Relaxed crystal structures

Y5Ge2O12 (C2/m), relaxed in r2SCAN:
{"group": "C2/m", "cell": {"a": 12.229, "b": 5.726, "c": 7.209, "beta": 107.13}, "sites": [["Y", "2a", 0, 0, 0], ["Y", "4i", 0.3059, 0, 0.1427], ["Y", "4i", 0.3061, 0, 0.6637], ["Ge", "4h", 0, 0.2453, 0.5], ["O", "4i", 0, 0, 0.6775], ["O", "4i", 0.4995, 0, 0.6786], ["O", "8j", 0.1531, 0.2495, 0.0757], ["O", "8j", 0.1591, 0.2595, 0.5802]]}

Y6IrO12 (R-3), relaxed in r2SCAN:
{"group": "R-3", "cell": {"a": 9.755, "c": 9.324}, "sites": [["Y", "18f", 0.0427, 0.2547, 0.6443], ["Ir", "3a", 0, 0, 0], ["O", "18f", 0.0325, 0.2241, 0.401], ["O", "18f", 0.0414, 0.1859, 0.8892]]}

Y2V2O7 (I-4m2), relaxed in PBEsol:
{"group": "I-4m2", "cell": {"a": 7.051, "c": 9.988}, "sites": [["Y", "8i", 0.2407, 0, 0.8653], ["V", "8i", 0.2518, 0, 0.3768], ["O", "2a", 0, 0, 0], ["O", "2c", 0, 0.5, 0.25], ["O", "4e", 0, 0, 0.2871], ["O", "4f", 0, 0.5, 0.5681], ["O", "8g", 0.3059, 0.3059, 0], ["O", "8h", 0.2892, 0.7892, 0.25]]}

YIrO4 (P21/c), relaxed in r2SCAN:
{"group": "P2_1/n", "cell": {"a": 12.001, "b": 6.836, "c": 6.751, "beta": 90.86}, "sites": [["Y", "4e", 0.1858, 0.6474, 0.1646], ["Y", "4e", 0.1527, 0.9061, 0.6589], ["Ir", "4e", 0.0758, 0.1763, 0.0845], ["Ir", "4e", 0.0822, 0.4542, 0.657], ["O", "4e", 0.1059, 0.0705, 0.3368], ["O", "4e", 0.1966, 0.6056, 0.8142], ["O", "4e", 0.0489, 0.6803, 0.4779], ["O", "4e", 0.229, 0.3042, 0.0904], ["O", "4e", 0.0829, 0.2131, 0.8024], ["O", "4e", 0.193, 0.389, 0.4858], ["O", "4e", 0.0379, 0.4421, 0.1707], ["O", "4e", 0.0845, 0.8957, 0.9748]]}
